Relaxed structures: Mg5Se4Te

Films of Mg5Se4Te with (100) faces were cut to different thicknesses. Each has the bulk's composition, and bare surfaces. Indices refer to the conventional cell of the ordered crystal (I-4m2). The in-plane lattice was held at the bulk's, and all atoms relaxed.

Mg5Se4Te (I-4m2), relaxed in HSE06 (our DFT code):
{"group": "I-4m2", "cell": {"a": 4.29, "c": 30.143}, "sites": [["Mg", "2a", 0, 0, 0], ["Mg", "4e", 0, 0, 0.1927], ["Mg", "4e", 0, 0, 0.4039], ["Se", "4f", 0, 0.5, 0.1442], ["Se", "4f", 0, 0.5, 0.548], ["Te", "2d", 0, 0.5, 0.75]]}

Mg5Se4Te (I-4m2), relaxed in rVV10 (our DFT code):
{"group": "I-4m2", "cell": {"a": 4.318, "c": 30.32}, "sites": [["Mg", "2a", 0, 0, 0], ["Mg", "4e", 0, 0, 0.1927], ["Mg", "4e", 0, 0, 0.404], ["Se", "4f", 0, 0.5, 0.1442], ["Se", "4f", 0, 0.5, 0.548], ["Te", "2d", 0, 0.5, 0.75]]}

The (100) surface of Mg5Se4Te (I-4m2), 4.3 Å film, relaxed in HSE06 (our DFT code):
20
Lattice="4.2896 0 0 0 30.1461 0 0 0 15.1395" pbc="T T F"
Te 0 7.711 5.809
Se 0 20.075 6.365
Se 0 25.683 6.422
Se 0 1.939 6.595
Se 0 13.77 6.622
Mg 2.145 8.758 7.052
Mg 2.145 26.722 7.211
Mg 2.145 14.805 7.387
Mg 2.145 20.86 7.412
Mg 2.145 2.871 7.487
Mg 0 5.787 7.727
Mg 0 17.944 7.652
Mg 0 29.878 7.752
Mg 0 11.649 7.928
Mg 0 23.831 8.087
Se 2.145 17.012 8.545
Se 2.145 28.843 8.517
Se 2.145 10.61 8.717
Se 2.145 5.002 8.774
Te 2.145 22.784 9.33

The (100) surface of Mg5Se4Te (I-4m2), 4.3 Å film, relaxed in PBEsol (VASP):
20
Lattice="4.28 0 0 0 29.9974 0 0 0 15.1395" pbc="T T F"
Te 0 7.708 5.814
Se 0 20.003 6.359
Se 0 25.586 6.398
Se 0 1.96 6.576
Se 0 13.73 6.595
Mg 2.14 8.659 7.158
Mg 2.14 26.569 7.28
Mg 2.14 14.728 7.43
Mg 2.14 2.84 7.541
Mg 2.14 20.705 7.487
Mg 0 17.839 7.598
Mg 0 5.706 7.653
Mg 0 29.726 7.71
Mg 0 11.571 7.86
Mg 0 23.657 7.982
Se 2.14 28.728 8.544
Se 2.14 16.959 8.563
Se 2.14 10.588 8.741
Se 2.14 5.005 8.78
Te 2.14 22.707 9.326

The (100) surface of Mg5Se4Te (I-4m2), 4.3 Å film, relaxed in r2SCAN (our DFT code):
20
Lattice="4.2877 0 0 0 30.1026 0 0 0 15.1395" pbc="T T F"
Te 0 7.702 5.808
Se 0 20.052 6.364
Se 0 25.646 6.42
Se 0 1.943 6.601
Se 0 13.751 6.63
Mg 2.144 8.739 7.061
Mg 2.144 26.677 7.212
Mg 2.144 14.781 7.393
Mg 2.144 20.828 7.413
Mg 2.144 2.868 7.494
Mg 0 17.919 7.646
Mg 0 5.777 7.727
Mg 0 29.833 7.747
Mg 0 11.625 7.928
Mg 0 23.79 8.078
Se 2.144 16.994 8.538
Se 2.144 28.802 8.51
Se 2.144 10.595 8.719
Se 2.144 5.001 8.776
Te 2.144 22.754 9.331

The (100) surface of Mg5Se4Te (I-4m2), 4.3 Å film, relaxed in rVV10 (our DFT code):
20
Lattice="4.3177 0 0 0 30.3214 0 0 0 15.1395" pbc="T T F"
Te 0 7.739 5.789
Se 0 20.168 6.33
Se 0 25.829 6.4
Se 0 1.934 6.549
Se 0 13.845 6.581
Mg 2.159 8.837 7.017
Mg 2.159 26.896 7.193
Mg 2.159 14.896 7.372
Mg 2.159 20.995 7.378
Mg 2.159 2.888 7.46
Mg 0 18.049 7.679
Mg 0 5.834 7.762
Mg 0 30.057 7.768
Mg 0 11.735 7.947
Mg 0 23.998 8.122
Se 2.159 17.095 8.591
Se 2.159 29.005 8.558
Se 2.159 10.668 8.739
Se 2.159 5.007 8.809
Te 2.159 22.9 9.351

The (100) surface of Mg5Se4Te (I-4m2), 6.4 Å film, relaxed in HSE06 (our DFT code):
30
Lattice="4.2896 0 0 0 30.1461 0 0 0 17.2789" pbc="T T F"
Te 0 7.504 6.199
Se 0 1.579 6.424
Se 0 13.592 6.424
Se 0 19.427 6.418
Se 0 25.864 6.44
Mg 2.145 20.662 6.816
Mg 2.145 2.795 6.865
Mg 2.145 8.973 6.853
Mg 2.145 14.811 6.862
Mg 2.145 27.086 6.873
Mg 0 0.257 8.639
Se 2.145 4.625 8.639
Mg 0 6.116 8.639
Se 2.145 10.786 8.639
Mg 0 12.28 8.639
Se 2.145 16.636 8.639
Mg 0 18.118 8.639
Te 2.145 22.734 8.639
Mg 0 24.523 8.639
Se 2.145 28.922 8.639
Mg 2.145 2.795 10.413
Mg 2.145 8.973 10.426
Mg 2.145 14.811 10.417
Mg 2.145 27.086 10.406
Mg 2.145 20.662 10.463
Se 0 25.864 10.839
Se 0 1.579 10.855
Se 0 13.592 10.855
Se 0 19.427 10.861
Te 0 7.504 11.08

The (100) surface of Mg5Se4Te (I-4m2), 6.4 Å film, relaxed in PBEsol (VASP):
30
Lattice="4.28 0 0 0 29.9974 0 0 0 17.2789" pbc="T T F"
Te 0 7.458 6.185
Se 0 1.56 6.409
Se 0 13.514 6.406
Se 0 19.311 6.401
Se 0 25.719 6.423
Mg 2.14 20.548 6.835
Mg 2.14 2.779 6.882
Mg 2.14 8.928 6.87
Mg 2.14 14.733 6.875
Mg 2.14 26.946 6.888
Mg 0 0.276 8.639
Se 2.14 4.623 8.639
Mg 0 6.112 8.639
Se 2.14 10.757 8.639
Mg 0 12.243 8.639
Se 2.14 16.569 8.639
Mg 0 18.044 8.639
Te 2.14 22.632 8.639
Mg 0 24.421 8.639
Se 2.14 28.794 8.639
Mg 2.14 2.779 10.397
Mg 2.14 8.928 10.409
Mg 2.14 14.733 10.404
Mg 2.14 20.548 10.444
Mg 2.14 26.946 10.391
Se 0 1.56 10.87
Se 0 13.514 10.873
Se 0 19.311 10.878
Se 0 25.719 10.856
Te 0 7.458 11.094

The (100) surface of Mg5Se4Te (I-4m2), 6.4 Å film, relaxed in r2SCAN (our DFT code):
30
Lattice="4.2877 0 0 0 30.1026 0 0 0 17.2789" pbc="T T F"
Te 0 7.492 6.195
Se 0 1.58 6.425
Se 0 13.57 6.425
Se 0 19.392 6.421
Se 0 25.834 6.443
Mg 2.144 8.963 6.847
Mg 2.144 20.626 6.813
Mg 2.144 2.795 6.858
Mg 2.144 14.788 6.855
Mg 2.144 27.056 6.867
Mg 0 0.259 8.639
Se 2.144 4.618 8.639
Mg 0 6.104 8.639
Se 2.144 10.769 8.639
Mg 0 12.258 8.639
Se 2.144 16.606 8.639
Mg 0 18.083 8.639
Te 2.144 22.699 8.639
Mg 0 24.491 8.639
Se 2.144 28.885 8.639
Mg 2.144 2.795 10.421
Mg 2.144 8.963 10.432
Mg 2.144 14.788 10.424
Mg 2.144 27.056 10.412
Mg 2.144 20.626 10.466
Se 0 25.834 10.836
Se 0 1.58 10.854
Se 0 13.57 10.854
Se 0 19.392 10.858
Te 0 7.492 11.084

The (100) surface of Mg5Se4Te (I-4m2), 6.4 Å film, relaxed in rVV10 (our DFT code):
30
Lattice="4.3177 0 0 0 30.3214 0 0 0 17.2789" pbc="T T F"
Te 0 7.542 6.165
Se 0 1.581 6.39
Se 0 13.657 6.388
Se 0 19.519 6.384
Se 0 26.003 6.407
Mg 2.159 2.824 6.835
Mg 2.159 9.038 6.819
Mg 2.159 14.902 6.829
Mg 2.159 20.781 6.786
Mg 2.159 27.253 6.844
Mg 0 0.269 8.639
Se 2.159 4.66 8.639
Mg 0 6.164 8.639
Se 2.159 10.853 8.639
Mg 0 12.357 8.639
Se 2.159 16.729 8.639
Mg 0 18.222 8.639
Te 2.159 22.864 8.639
Mg 0 24.67 8.639
Se 2.159 29.096 8.639
Mg 2.159 2.824 10.443
Mg 2.159 14.902 10.45
Mg 2.159 27.253 10.435
Mg 2.159 9.038 10.46
Mg 2.159 20.781 10.493
Se 0 1.581 10.888
Se 0 13.657 10.891
Se 0 19.519 10.895
Se 0 26.003 10.872
Te 0 7.542 11.113

The (100) surface of Mg5Se4Te (I-4m2), 8.6 Å film, relaxed in HSE06 (our DFT code):
40
Lattice="4.2896 0 0 0 30.1461 0 0 0 19.4184" pbc="T T F"
Te 0 7.534 6.249
Se 0 19.383 6.307
Se 0 25.909 6.275
Se 0 1.575 6.413
Se 0 13.587 6.473
Mg 2.145 20.578 6.801
Mg 2.145 27.051 6.888
Mg 2.145 2.719 7.026
Mg 2.145 14.759 7.032
Mg 2.145 8.874 7.173
Mg 0 24.441 8.342
Mg 0 0.143 8.512
Mg 0 6.003 8.54
Mg 0 18.097 8.501
Te 2.145 22.699 8.542
Mg 0 12.226 8.615
Se 2.145 16.653 8.717
Se 2.145 28.838 8.679
Se 2.145 4.549 8.781
Se 2.145 10.77 8.856
Se 0 19.622 10.638
Se 0 25.843 10.563
Se 0 1.58 10.701
Se 0 13.765 10.739
Mg 2.145 27.299 10.803
Mg 2.145 3.024 10.917
Te 0 7.626 10.876
Mg 2.145 15.216 10.907
Mg 2.145 21.076 10.878
Mg 2.145 9.368 11.077
Mg 0 23.947 12.245
Mg 0 17.792 12.393
Mg 0 29.832 12.386
Mg 0 11.978 12.531
Mg 0 5.505 12.617
Se 2.145 28.66 12.946
Se 2.145 16.648 13.005
Se 2.145 4.31 13.111
Se 2.145 10.836 13.144
Te 2.145 22.607 13.169

The (100) surface of Mg5Se4Te (I-4m2), 8.6 Å film, relaxed in PBEsol (VASP):
40
Lattice="4.28 0 0 0 29.9974 0 0 0 19.4184" pbc="T T F"
Te 0 7.489 6.2
Se 0 19.299 6.316
Se 0 25.768 6.282
Se 0 1.529 6.39
Se 0 13.538 6.436
Mg 2.14 20.483 6.871
Mg 2.14 26.902 6.94
Mg 2.14 2.666 7.047
Mg 2.14 14.695 7.056
Mg 2.14 8.795 7.201
Mg 0 24.339 8.371
Mg 0 0.141 8.512
Mg 0 5.967 8.487
Mg 0 18.025 8.509
Mg 0 12.179 8.573
Te 2.14 22.602 8.615
Se 2.14 16.592 8.739
Se 2.14 28.701 8.719
Se 2.14 4.528 8.769
Se 2.14 10.735 8.836
Se 0 19.527 10.65
Se 0 25.734 10.583
Se 0 1.593 10.679
Se 0 13.702 10.699
Te 0 7.603 10.803
Mg 2.14 27.177 10.845
Mg 2.14 3.026 10.909
Mg 2.14 15.14 10.907
Mg 2.14 20.966 10.931
Mg 2.14 9.341 11.048
Mg 0 23.794 12.218
Mg 0 17.665 12.371
Mg 0 29.694 12.362
Mg 0 5.485 12.548
Mg 0 11.903 12.478
Se 2.14 16.528 13.028
Se 2.14 28.536 12.982
Se 2.14 4.301 13.103
Se 2.14 10.77 13.136
Te 2.14 22.488 13.218

The (100) surface of Mg5Se4Te (I-4m2), 8.6 Å film, relaxed in r2SCAN (our DFT code):
40
Lattice="4.2877 0 0 0 30.1026 0 0 0 19.4184" pbc="T T F"
Te 0 7.517 6.233
Se 0 19.351 6.32
Se 0 25.873 6.294
Se 0 1.559 6.414
Se 0 13.579 6.465
Mg 2.144 20.546 6.804
Mg 2.144 27.017 6.89
Mg 2.144 2.708 7.009
Mg 2.144 14.752 7.017
Mg 2.144 8.866 7.144
Mg 0 24.411 8.364
Mg 0 0.138 8.519
Mg 0 5.99 8.532
Mg 0 18.07 8.515
Te 2.144 22.665 8.55
Mg 0 12.212 8.602
Se 2.144 16.631 8.718
Se 2.144 28.794 8.69
Se 2.144 4.537 8.766
Se 2.144 10.757 8.833
Se 0 25.808 10.586
Se 0 1.58 10.7
Se 0 13.743 10.729
Se 0 19.589 10.653
Mg 2.144 27.264 10.816
Mg 2.144 3.019 10.903
Te 0 7.614 10.869
Mg 2.144 15.189 10.899
Mg 2.144 21.042 10.887
Mg 2.144 9.359 11.054
Mg 0 23.917 12.274
Mg 0 17.759 12.409
Mg 0 29.803 12.402
Mg 0 11.966 12.528
Mg 0 5.495 12.614
Se 2.144 16.61 13.004
Se 2.144 28.631 12.953
Se 2.144 4.3 13.099
Se 2.144 10.822 13.124
Te 2.144 22.568 13.185

The (100) surface of Mg5Se4Te (I-4m2), 8.6 Å film, relaxed in rVV10 (our DFT code):
40
Lattice="4.3177 0 0 0 30.3214 0 0 0 19.4184" pbc="T T F"
Te 0 7.571 6.203
Se 0 26.051 6.235
Se 0 19.474 6.263
Se 0 1.57 6.367
Se 0 13.656 6.424
Mg 2.159 20.7 6.755
Mg 2.159 27.219 6.851
Mg 2.159 2.743 6.983
Mg 2.159 14.857 6.988
Mg 2.159 8.948 7.113
Mg 0 24.583 8.33
Mg 0 0.146 8.498
Mg 0 6.043 8.526
Mg 0 18.204 8.491
Te 2.159 22.825 8.528
Mg 0 12.3 8.596
Se 2.159 16.749 8.71
Se 2.159 29.005 8.675
Se 2.159 4.575 8.768
Se 2.159 10.832 8.843
Se 0 19.736 10.65
Se 0 25.992 10.576
Se 0 1.589 10.709
Se 0 13.845 10.744
Mg 2.159 27.461 10.822
Mg 2.159 3.044 10.927
Te 0 7.665 10.89
Mg 2.159 15.307 10.921
Mg 2.159 21.203 10.893
Mg 2.159 9.422 11.088
Mg 0 24.108 12.306
Mg 0 17.904 12.436
Mg 0 30.018 12.43
Mg 0 12.059 12.567
Mg 0 5.54 12.663
Se 2.159 28.817 12.994
Se 2.159 16.731 13.051
Se 2.159 4.314 13.156
Se 2.159 10.89 13.184
Te 2.159 22.732 13.215
